Relaxed structures from a DFT study of Sn on Si's site next to interstitial N in Si (Fd-3m)

They can include metastable forms and reference structures, such as a clean host or a free molecule. Learned potentials proposed many of the starting structures, and made any amorphous part.

A periodic cell (NSi255Sn, charge +1), relaxed in HSE06:
257
Lattice="-10.8781 10.8781 10.8781 10.8781 -10.8781 10.8781 10.8781 10.8781 -10.8781" pbc="T T T"
Si 10.869 10.883 -10.862
Si 12.233 9.518 -6.808
Si 9.505 12.248 -6.808
Si 8.137 8.152 -5.462
Si 13.599 8.154 -5.459
Si 10.869 10.882 -5.459
Si 5.434 5.437 -5.432
Si 5.431 16.303 -5.407
Si 9.523 4.086 -4.074
Si 6.796 6.799 -4.079
Si 12.234 6.789 -4.113
Si 4.077 9.516 -4.078
Si 9.49 9.521 -4.122
Si 6.777 12.244 -4.102
Si 4.072 14.942 -4.053
Si 4.091 4.095 -4.04
Si 13.59 5.427 -2.752
Si 10.839 8.138 -2.792
Si 8.129 10.875 -2.762
Si 5.443 2.748 -2.662
Si 10.881 2.72 -2.716
Si 2.715 5.449 -2.698
Si 8.155 5.44 -2.717
Si 5.438 8.158 -2.717
Si 2.718 10.874 -2.717
Si 5.44 13.586 -2.707
Si 2.721 16.277 -2.66
Si 12.178 9.505 -1.462
Si 14.962 1.362 -1.363
Si 12.243 4.083 -1.365
Si 17.673 4.079 -1.371
Si 9.518 6.803 -1.37
Si 14.955 6.788 -1.412
Si 6.802 9.52 -1.364
Si 4.079 12.228 -1.352
Si 9.473 12.25 -1.425
Si 4.082 1.365 -1.329
Si 9.548 1.366 -1.324
Si 20.389 1.364 -1.343
Si 1.355 4.086 -1.343
Si 6.806 4.103 -1.326
Si 4.081 6.808 -1.348
Si 1.352 14.927 -1.324
Si 4.081 17.664 -1.328
Si 1.353 20.393 -1.329
Si 13.511 8.111 -0.118
Si 10.81 10.862 -0.109
Si 5.444 -0.001 0.019
Si 10.898 -0.004 0.019
Si 16.31 0.002 0.004
Si 2.714 2.728 0.016
Si 8.165 2.724 0.014
Si 13.6 2.723 -0.004
Si 19.023 2.731 0.006
Si 10.876 5.441 -0.009
Si 16.292 5.438 -0.027
Si 5.441 5.457 0.02
Si 2.717 8.165 0.004
Si 8.167 8.162 -0.003
Si 5.444 10.874 0.001
Si 2.723 13.577 0.019
Si -0.006 16.31 0.014
Si 5.449 16.304 0.015
Si 2.719 19.031 0.019
Si 4.087 -1.368 1.37
Si 9.53 -1.366 1.368
Si 20.386 -1.36 1.367
Si 1.345 1.374 1.37
Si 6.805 1.362 1.369
Si 12.25 1.362 1.366
Si 17.667 1.364 1.361
Si 4.079 4.089 1.367
Si 9.524 4.085 1.365
Si 14.95 4.085 1.361
Si 1.354 6.808 1.361
Si 6.807 6.814 1.367
Si 12.232 6.796 1.362
Si 4.081 9.522 1.36
Si 9.527 9.531 1.351
Si 1.357 12.225 1.366
Si 6.807 12.233 1.358
Si 4.085 14.945 1.368
Si -1.366 14.951 1.365
Si 1.357 17.67 1.369
Si 2.716 0.003 2.717
Si 8.162 -0.009 2.719
Si 13.599 -0.002 2.721
Si 19.025 0.003 2.719
Si -0.027 2.746 2.716
Si 5.442 2.726 2.719
Si 10.87 2.708 2.718
Si 16.306 2.724 2.719
Si 2.716 5.45 2.719
Si 8.167 5.449 2.72
Si 13.557 5.408 2.728
Si -0.005 8.169 2.719
Si 5.444 8.172 2.718
Si 10.883 8.162 2.716
Si -2.689 10.918 2.728
Si 2.721 10.876 2.721
Si 8.167 10.875 2.719
Si 0.011 13.605 2.718
Si 5.449 13.587 2.722
Si 2.727 16.313 2.719
Si -0.007 19.033 2.719
Si 6.807 -1.372 4.072
Si 12.243 -1.365 4.079
Si 17.66 -1.36 4.068
Si 4.079 1.364 4.07
Si 9.519 1.35 4.073
Si 14.948 1.362 4.078
Si 1.349 4.092 4.07
Si 6.805 4.088 4.072
Si 12.211 4.056 4.091
Si 17.656 4.096 4.073
Si -1.377 6.819 4.073
Si 4.079 6.815 4.068
Si 9.523 6.804 4.089
Si 1.357 9.527 4.078
Si 6.804 9.522 4.083
Si 4.084 12.231 4.079
Si -1.337 12.264 4.091
Si -4.085 14.952 4.089
Si 1.369 14.956 4.073
Si -1.369 17.67 4.072
Si 14.82 6.714 4.2
Si -3.995 9.655 4.2
Si 12.187 9.371 4.27
Si 8.171 -2.734 5.426
Si 13.598 -2.725 5.442
Si 5.443 -0.002 5.419
Si 10.885 -0.002 5.432
Si 16.302 -0.002 5.429
Si -2.734 2.732 5.425
Si 2.714 2.728 5.419
Si 8.167 2.723 5.422
Si 13.594 2.716 5.447
Si -0.013 5.452 5.425
Si 5.445 5.459 5.416
Si 2.721 8.173 5.429
Si 8.16 8.163 5.446
Si 0.003 10.881 5.447
Si 5.444 10.877 5.442
Si 2.721 13.59 5.432
Si -0.004 16.307 5.422
Si 10.874 5.435 5.456
Si -2.706 8.166 5.471
Si 10.866 10.879 5.505
Si -2.716 13.601 5.456
Si 13.563 8.067 5.621
Si -5.348 10.911 5.621
Si 6.806 -4.087 6.783
Si 12.242 -4.094 6.792
Si 4.077 -1.358 6.771
Si 9.527 -1.367 6.781
Si 1.351 1.368 6.773
Si 6.808 1.362 6.765
Si 12.235 1.354 6.803
Si -1.372 4.091 6.78
Si 4.076 4.107 6.756
Si 9.511 4.074 6.804
Si -4.086 6.805 6.812
Si 1.353 6.82 6.776
Si 6.798 6.801 6.799
Si -1.345 9.525 6.825
Si 4.081 9.52 6.8
Si 9.502 9.506 6.838
Si 1.364 12.24 6.803
Si 6.813 12.233 6.792
Si 4.086 14.948 6.781
Si 12.187 6.735 6.92
Si -6.788 9.506 6.863
Si -4.016 12.288 6.92
Si 5.437 -2.718 8.124
Si 10.881 -2.725 8.146
Si 2.715 0.004 8.121
Si 8.17 0.007 8.126
Si -0.01 2.728 8.127
Si 5.459 2.758 8.086
Si 2.722 5.468 8.116
Si 5.443 13.594 8.146
Si 10.872 -8.153 8.182
Si 8.159 -5.44 8.152
Si 10.876 2.716 8.162
Si -2.72 5.439 8.16
Si 8.157 5.442 8.161
Si -5.427 8.146 8.204
Si 0.011 8.157 8.171
Si 5.439 8.159 8.161
Si 10.849 8.153 8.216
Si -8.156 10.875 8.201
Si -2.68 10.876 8.218
Si 2.723 10.878 8.161
Si 8.148 10.882 8.18
Si 4.092 1.419 9.417
Si 9.518 -4.076 9.507
Si 6.809 -1.358 9.466
Si 12.235 -1.365 9.515
Si 9.514 1.354 9.514
Si -4.076 4.078 9.522
Si 1.347 4.124 9.453
Si 6.794 4.079 9.508
Si -1.359 6.795 9.523
Si 4.077 6.795 9.514
Si -4.067 9.516 9.55
Si 1.369 9.518 9.526
Si 6.789 9.516 9.53
Si 9.494 6.79 9.552
Si 5.486 0.086 10.76
Si 2.734 2.787 10.769
Si 10.866 -5.426 10.884
Si 8.159 -2.695 10.851
Si 10.874 -0.003 10.874
Si -2.712 2.711 10.872
Si 8.155 2.721 10.87
Si 0.007 5.431 10.872
Si 5.435 5.43 10.875
Si -2.707 8.148 10.893
Si 2.723 8.153 10.879
Si 8.139 8.156 10.898
Si 3.762 -1.043 11.83
Si 1.432 1.287 11.98
Si 9.479 -6.76 12.241
Si 6.751 -4.032 12.159
Si 9.512 -1.353 12.239
Si 6.801 1.364 12.24
Si -1.283 4.002 12.233
Si 4.066 4.069 12.229
Si -4.045 6.764 12.247
Si 1.364 6.79 12.236
Si 6.783 6.79 12.245
Si 4.074 9.516 12.238
N 2.62 0.099 12.51
Si 8.097 -5.378 13.594
Sn 5.197 -2.478 13.64
Si 0.131 2.588 13.559
Si 5.435 2.714 13.594
Si -2.666 5.385 13.589
Si 2.722 5.43 13.597
Si 8.148 5.43 13.598
Si -5.419 8.138 13.594
Si 0.01 8.148 13.6
Si 5.425 8.153 13.597
Si 2.953 -0.234 14.147
Si -1.317 1.331 14.944
Si 1.387 4.036 14.944
Si -4.056 4.06 14.952
Si -6.787 6.79 14.95
Si -1.341 6.774 14.952
Si 4.075 6.793 14.961
Si 4.226 1.41 15.148
Si -2.688 2.702 16.306
Si -5.425 5.426 16.304
Si 0.017 5.407 16.306
Si 2.718 2.731 16.383
Si 1.364 1.354 17.723
Si -1.352 4.071 17.676

A periodic cell (NSi255Sn, net moment 1 μB), relaxed in HSE06:
257
Lattice="-10.8781 10.8781 10.8781 10.8781 -10.8781 10.8781 10.8781 10.8781 -10.8781" pbc="T T T"
Si 10.873 10.858 -10.858
Si 9.508 6.795 -6.796
Si 12.236 9.499 -6.812
Si 9.51 12.228 -6.805
Si 10.872 10.854 -5.464
Si 8.147 13.595 -5.455
Si 10.871 5.442 -5.438
Si 16.318 5.435 -5.432
Si 13.597 8.146 -5.447
Si 8.154 8.152 -5.428
Si 5.439 10.878 -5.421
Si 5.486 5.437 -5.347
Si 9.503 4.087 -4.087
Si 14.954 4.077 -4.076
Si 12.235 6.797 -4.078
Si 9.518 9.515 -4.079
Si 6.803 12.241 -4.075
Si 4.081 14.959 -4.076
Si 4.08 4.077 -4.035
Si 6.834 6.807 -4.016
Si 4.119 9.574 -3.967
Si 5.443 2.714 -2.693
Si 16.312 2.715 -2.714
Si 2.718 5.44 -2.684
Si 8.183 5.437 -2.68
Si 13.595 5.438 -2.718
Si 5.465 8.165 -2.664
Si 10.879 8.159 -2.716
Si 2.718 10.916 -2.663
Si 8.159 10.875 -2.717
Si 5.442 13.601 -2.714
Si 2.72 16.318 -2.718
Si 12.234 4.075 -1.364
Si 14.95 6.8 -1.355
Si 1.358 14.963 -1.355
Si 20.388 1.337 -1.327
Si 4.083 1.35 -1.339
Si 1.356 4.074 -1.333
Si 6.807 4.075 -1.339
Si 17.647 4.072 -1.326
Si 4.083 6.801 -1.333
Si 9.539 6.801 -1.336
Si 1.355 9.529 -1.335
Si 6.82 9.526 -1.327
Si 4.085 12.266 -1.326
Si 1.356 20.375 -1.336
Si 2.721 2.712 0.015
Si 8.169 2.709 0.007
Si 13.592 2.712 -0.003
Si 19.026 2.711 0.015
Si -0.007 5.44 0.015
Si 5.445 5.436 0.015
Si 10.893 5.436 0.012
Si 16.296 5.441 0.018
Si 2.717 8.165 0.015
Si 8.177 8.162 0.021
Si -0.013 10.89 0.012
Si 5.446 10.888 0.015
Si 2.716 13.618 0.018
Si 2.722 19.021 0.012
Si 1.358 1.35 1.367
Si 6.82 1.337 1.366
Si 12.24 1.347 1.359
Si 17.666 1.348 1.365
Si -1.368 4.076 1.367
Si 4.082 4.075 1.368
Si 9.529 4.072 1.363
Si 14.943 4.074 1.366
Si 1.344 6.813 1.368
Si 6.808 6.8 1.367
Si 12.248 6.801 1.363
Si 4.081 9.526 1.367
Si 9.532 9.529 1.368
Si 1.352 12.249 1.366
Si 6.809 12.247 1.365
Si 4.083 14.97 1.366
Si 1.356 17.665 1.363
Si 2.722 -0.012 2.718
Si 8.195 -0.038 2.708
Si 13.632 0.02 2.725
Si 19.023 -0.013 2.725
Si -0.006 2.712 2.719
Si 5.451 2.706 2.714
Si 10.888 2.711 2.72
Si 16.321 2.727 2.718
Si 2.714 5.444 2.717
Si 8.17 5.435 2.718
Si 13.596 5.439 2.725
Si -0.028 8.185 2.715
Si 5.445 8.163 2.719
Si 10.892 8.165 2.717
Si 2.71 10.882 2.718
Si 8.17 10.89 2.724
Si -0.013 13.607 2.721
Si 5.43 13.592 2.718
Si 2.718 16.317 2.725
Si -0.008 19.021 2.717
Si 6.819 -1.379 4.073
Si 17.664 -1.372 4.089
Si 4.089 1.347 4.069
Si 9.537 1.338 4.073
Si 14.979 1.374 4.086
Si 1.357 4.076 4.07
Si 6.811 4.068 4.069
Si 12.245 4.074 4.08
Si -1.369 6.811 4.072
Si 4.082 6.8 4.07
Si 9.537 6.799 4.066
Si 1.347 9.526 4.072
Si 6.807 9.526 4.073
Si 4.07 12.24 4.071
Si -1.384 12.255 4.074
Si 6.783 14.934 4.086
Si 1.353 14.962 4.079
Si 4.083 17.669 4.08
Si 12.368 -1.306 4.178
Si 15.044 -3.981 4.289
Si 5.452 -0.015 5.425
Si 2.723 2.71 5.418
Si 8.173 2.705 5.425
Si 13.6 2.717 5.446
Si -0.006 5.441 5.42
Si 5.448 5.434 5.418
Si 10.89 5.439 5.431
Si 16.308 5.44 5.431
Si -2.733 8.172 5.425
Si 2.716 8.163 5.42
Si 8.181 8.164 5.414
Si -0.015 10.89 5.425
Si 5.441 10.888 5.423
Si -2.751 13.613 5.427
Si 2.717 13.605 5.431
Si 8.159 -2.737 5.457
Si 10.894 -0.002 5.457
Si 8.157 13.597 5.457
Si 10.808 -5.49 5.594
Si 13.648 -2.651 5.593
Si 6.79 -4.083 6.819
Si 12.233 -4.076 6.844
Si 4.084 -1.376 6.78
Si 9.527 -1.37 6.805
Si 1.36 1.329 6.752
Si 6.808 1.349 6.782
Si 12.24 1.367 6.819
Si -1.373 4.078 6.767
Si 4.085 4.073 6.771
Si 9.533 4.073 6.78
Si -4.092 6.806 6.78
Si 1.359 6.798 6.774
Si 6.828 6.797 6.752
Si 12.238 6.8 6.8
Si -1.37 9.527 6.782
Si 4.079 9.531 6.767
Si 9.521 9.518 6.799
Si -4.088 12.245 6.8
Si 1.352 12.25 6.78
Si 6.795 12.233 6.803
Si 9.462 -6.839 6.911
Si 2.716 -0.021 8.123
Si -0.021 2.676 8.08
Si 5.445 2.712 8.129
Si -2.734 5.438 8.127
Si 2.723 5.435 8.122
Si 8.179 5.441 8.123
Si -5.449 8.165 8.142
Si -0.003 8.161 8.125
Si 5.482 8.178 8.08
Si 2.719 10.891 8.127
Si -0.008 13.606 8.142
Si 10.87 -8.186 8.214
Si 8.119 -5.438 8.215
Si 5.431 -2.717 8.167
Si 10.873 -2.715 8.19
Si 8.16 -0.003 8.155
Si 10.875 2.726 8.167
Si 10.877 8.156 8.162
Si -8.158 10.852 8.198
Si -2.723 10.88 8.153
Si 8.16 10.876 8.161
Si 1.339 4.016 9.408
Si 4.142 6.819 9.408
Si 9.507 -4.075 9.544
Si 1.362 -1.354 9.515
Si 6.795 -1.351 9.522
Si 4.085 1.329 9.464
Si -1.356 1.36 9.507
Si 9.509 1.362 9.522
Si -4.071 4.084 9.516
Si 6.828 4.072 9.464
Si -6.796 6.801 9.514
Si -1.378 6.805 9.467
Si 9.512 6.796 9.515
Si -4.087 9.513 9.503
Si 1.352 9.536 9.467
Si 6.797 9.513 9.507
Si -1.356 12.244 9.503
Si 4.073 12.229 9.516
Si -0.039 5.362 10.738
Si 2.795 8.197 10.738
Si 2.697 2.672 10.779
Si 5.486 5.46 10.779
Si 2.718 -2.713 10.878
Si 8.145 -2.708 10.89
Si 0.004 0.011 10.877
Si 5.429 0.015 10.873
Si -2.707 2.723 10.876
Si 8.142 2.728 10.873
Si -5.432 5.443 10.875
Si 10.871 5.439 10.878
Si -2.725 8.151 10.852
Si 8.146 8.153 10.877
Si -5.429 10.866 10.885
Si 0.006 10.882 10.852
Si 5.434 10.864 10.876
Si 1.632 6.525 11.837
Si 3.952 4.205 12.008
Si 6.786 -4.073 12.244
Si 4.074 -1.348 12.235
Si 9.475 -1.318 12.247
Si 1.369 1.374 12.231
Si 6.703 1.455 12.241
Si -1.344 4.085 12.236
Si 9.505 4.083 12.235
Si -4.068 6.795 12.237
Si 6.783 6.788 12.231
Si -6.793 9.507 12.241
Si -1.34 9.498 12.175
Si 4.073 9.501 12.236
Si 9.507 9.503 12.246
N 2.769 5.388 12.538
Si 8.153 -5.431 13.596
Si 5.428 -2.708 13.599
Si 2.716 0.013 13.597
Si 8.094 0.064 13.588
Si 0.017 2.734 13.606
Si 5.279 2.878 13.563
Si -2.741 5.404 13.603
Si 8.144 5.441 13.597
Sn 0.242 7.915 13.573
Si -5.431 8.148 13.598
Si 5.424 8.141 13.606
Si 2.468 5.689 14.213
Si 6.795 -6.791 14.949
Si 4.053 1.401 14.949
Si 6.756 4.104 14.949
Si 4.073 -4.074 14.957
Si 1.362 -1.351 14.96
Si 6.78 -1.337 14.952
Si -1.349 1.371 14.967
Si -1.415 6.667 15.056
Si 1.26 3.992 15.167
Si 2.715 -2.714 16.318
Si 0.005 0.004 16.328
Si 5.423 0.03 16.305
Si 2.72 2.671 16.409
Si 4.07 -1.345 17.669
Si 1.351 1.324 17.741

A periodic cell (NSi255Sn, charge -1), relaxed in HSE06:
257
Lattice="-10.8781 10.8781 10.8781 10.8781 -10.8781 10.8781 10.8781 10.8781 -10.8781" pbc="T T T"
Si 10.87 10.88 -10.866
Si 12.234 9.516 -6.809
Si 9.506 12.246 -6.809
Si 8.137 8.156 -5.461
Si 13.602 8.151 -5.461
Si 10.869 10.882 -5.46
Si 8.143 13.609 -5.455
Si 5.431 5.437 -5.421
Si 5.43 16.307 -5.412
Si 9.517 4.081 -4.078
Si 6.796 6.802 -4.078
Si 12.235 6.779 -4.12
Si 9.49 9.522 -4.121
Si 6.771 12.245 -4.107
Si 4.073 14.947 -4.053
Si 4.096 4.129 -3.986
Si 10.84 8.128 -2.803
Si 8.125 10.883 -2.764
Si 5.452 2.745 -2.659
Si 10.88 2.725 -2.714
Si 8.156 5.441 -2.716
Si 13.596 5.439 -2.74
Si 2.714 5.476 -2.672
Si 5.44 8.164 -2.714
Si 2.718 10.877 -2.718
Si 5.441 13.592 -2.706
Si 2.714 16.288 -2.67
Si 12.179 9.485 -1.477
Si 12.24 4.092 -1.361
Si 17.672 4.076 -1.379
Si 9.52 6.803 -1.371
Si 6.805 9.525 -1.362
Si 4.081 12.23 -1.354
Si 9.46 12.262 -1.429
Si 4.081 1.362 -1.336
Si 9.543 1.366 -1.329
Si 1.352 4.087 -1.344
Si 6.813 4.098 -1.324
Si 4.08 6.828 -1.331
Si 1.352 14.932 -1.329
Si 4.083 17.664 -1.334
Si 1.357 20.393 -1.336
Si 10.798 10.845 -0.162
Si 13.532 8.166 -0.094
Si 5.444 -0.001 0.015
Si 10.895 -0.004 0.016
Si 16.293 0.001 0.017
Si 2.716 2.727 0.012
Si 8.173 2.729 0.02
Si 13.602 2.727 -0.007
Si 16.304 5.438 -0.032
Si 5.444 5.459 0.019
Si 10.884 5.458 0.003
Si 2.718 8.182 0.017
Si 8.175 8.169 -0.001
Si 5.451 10.883 0.004
Si 2.722 13.58 0.016
Si -0.011 16.301 0.02
Si 2.72 19.03 0.015
Si 4.087 -1.369 1.369
Si 14.939 -1.366 1.368
Si 20.385 -1.362 1.365
Si 1.35 1.369 1.366
Si 6.807 1.362 1.367
Si 12.249 1.364 1.361
Si 17.663 1.367 1.361
Si 4.08 4.089 1.365
Si 9.529 4.094 1.369
Si 14.951 4.094 1.357
Si 1.352 6.811 1.361
Si 6.811 6.816 1.365
Si 12.24 6.829 1.361
Si 4.085 9.536 1.368
Si 9.54 9.536 1.351
Si 1.354 12.226 1.361
Si 6.822 12.242 1.354
Si 4.089 14.945 1.365
Si 1.357 17.668 1.367
Si 2.718 0.001 2.715
Si 8.163 -0.01 2.717
Si 13.588 -0.002 2.726
Si 19.023 0.003 2.716
Si -0.019 2.737 2.713
Si 5.444 2.727 2.718
Si 10.877 2.713 2.717
Si 16.303 2.729 2.718
Si 13.562 5.426 2.723
Si 2.715 5.451 2.717
Si 8.171 5.458 2.727
Si -0.01 8.171 2.718
Si 5.448 8.174 2.719
Si 10.903 8.194 2.741
Si -2.708 10.912 2.723
Si 2.72 10.886 2.726
Si 8.177 10.881 2.72
Si 0.005 13.598 2.717
Si 5.457 13.59 2.721
Si 2.729 16.311 2.717
Si -0.008 19.031 2.718
Si 6.808 -1.376 4.071
Si 12.235 -1.37 4.081
Si 17.657 -1.361 4.065
Si 4.081 1.362 4.069
Si 9.524 1.352 4.068
Si 14.942 1.365 4.076
Si 1.35 4.091 4.069
Si 6.806 4.091 4.072
Si 12.216 4.069 4.085
Si -1.378 6.816 4.073
Si 4.079 6.818 4.065
Si 9.532 6.822 4.087
Si 1.353 9.532 4.076
Si 6.813 9.523 4.08
Si 4.088 12.239 4.081
Si -1.351 12.258 4.085
Si 1.367 14.951 4.068
Si -1.373 17.668 4.072
Si 14.848 6.729 4.179
Si -4.011 9.627 4.179
Si 12.191 9.435 4.28
Si 8.173 -2.74 5.423
Si 13.598 -2.73 5.438
Si 5.446 -0.005 5.417
Si 10.879 -0.004 5.436
Si 16.297 0 5.425
Si 2.715 2.727 5.418
Si 8.174 2.724 5.417
Si 13.591 2.724 5.446
Si -0.013 5.453 5.423
Si 5.44 5.459 5.417
Si 2.719 8.178 5.425
Si -0.006 10.883 5.446
Si 5.448 10.876 5.438
Si 2.722 13.595 5.436
Si -0.005 16.3 5.417
Si 10.877 5.446 5.453
Si -2.71 8.167 5.466
Si 8.16 8.166 5.457
Si -2.728 13.597 5.453
Si 13.572 8.092 5.57
Si 10.829 10.826 5.554
Si -5.374 10.903 5.57
Si 6.804 -4.086 6.785
Si 12.24 -4.103 6.78
Si 4.077 -1.359 6.773
Si 9.519 -1.368 6.787
Si 14.953 -1.363 6.798
Si 1.351 1.368 6.772
Si 6.817 1.361 6.758
Si 12.233 1.358 6.802
Si -1.373 4.092 6.778
Si 4.074 4.107 6.757
Si 9.515 4.08 6.8
Si -4.085 6.804 6.812
Si 1.351 6.826 6.771
Si 6.795 6.8 6.8
Si -6.79 9.508 6.845
Si -1.351 9.524 6.825
Si 4.082 9.522 6.798
Si 1.36 12.242 6.802
Si 6.822 12.235 6.78
Si 4.086 14.955 6.787
Si 12.205 6.76 6.892
Si 9.467 9.501 6.892
Si -4.041 12.27 6.892
Si 8.165 -5.446 8.143
Si 5.438 -2.719 8.131
Si 10.885 -2.731 8.136
Si 2.713 0.005 8.12
Si 8.158 0 8.138
Si -0.012 2.73 8.125
Si 5.468 2.756 8.075
Si 2.714 5.472 8.114
Si 5.449 13.589 8.136
Si 10.879 -8.161 8.172
Si 10.871 2.717 8.164
Si -2.721 5.44 8.163
Si 8.155 5.44 8.162
Si 10.851 8.144 8.219
Si -5.434 8.152 8.194
Si 0.004 8.156 8.172
Si 5.433 8.157 8.164
Si -8.159 10.878 8.187
Si -2.691 10.882 8.208
Si 2.72 10.878 8.16
Si 8.12 10.882 8.206
Si 4.111 1.417 9.401
Si 1.334 4.136 9.449
Si 9.51 -9.512 9.534
Si 4.072 -4.071 9.489
Si 9.521 -4.075 9.499
Si 6.789 -1.354 9.489
Si 12.233 -1.365 9.51
Si 9.504 1.356 9.517
Si -4.065 4.069 9.531
Si 6.793 4.076 9.507
Si -1.35 6.783 9.531
Si 4.071 6.792 9.516
Si -4.067 9.513 9.545
Si 1.367 9.515 9.524
Si 6.769 9.516 9.547
Si 4.083 12.242 9.51
Si 9.499 6.784 9.554
Si 2.752 2.799 10.716
Si 8.158 -2.708 10.846
Si 5.43 0.065 10.784
Si 8.146 -8.147 10.883
Si 10.865 -5.427 10.883
Si 10.869 -0.005 10.871
Si -2.683 2.737 10.897
Si 8.139 2.713 10.881
Si -5.425 5.427 10.889
Si -0.019 5.402 10.897
Si 5.428 5.422 10.877
Si -2.709 8.144 10.889
Si 2.713 8.146 10.882
Si 8.137 8.153 10.897
Si 1.467 1.252 11.853
Si 3.762 -1.043 11.985
Si 9.489 -6.771 12.244
Si 6.772 -4.053 12.17
Si 9.503 -1.354 12.235
Si 6.767 1.356 12.239
Si 4.061 4.056 12.229
Si 9.502 4.067 12.247
Si 1.355 6.774 12.232
Si 6.78 6.785 12.243
Si -1.349 9.507 12.243
Si -1.215 3.933 12.314
Si -4.042 6.761 12.251
N 2.603 0.116 12.556
Si 8.114 -5.395 13.586
Sn 5.222 -2.504 13.572
Si 0.346 2.373 13.633
Si 5.403 2.693 13.619
Si -2.652 5.37 13.563
Si 2.715 5.42 13.598
Si 8.138 5.425 13.605
Si -5.418 8.137 13.588
Si 0.007 8.139 13.599
Si 5.422 8.149 13.597
Si 2.267 0.451 14.25
Si -4.045 4.067 14.945
Si -6.784 6.789 14.949
Si -1.349 6.763 14.945
Si 6.78 -6.782 14.951
Si -1.285 1.296 14.959
Si 1.422 4.003 14.96
Si 6.774 4.065 14.965
Si 4.074 6.783 14.958
Si 4.161 1.405 15.158
Si -2.672 2.694 16.281
Si -5.419 5.424 16.301
Si 0.024 5.39 16.281
Si 2.77 2.768 16.432
Si 1.364 1.354 17.701
Si -1.347 4.066 17.665
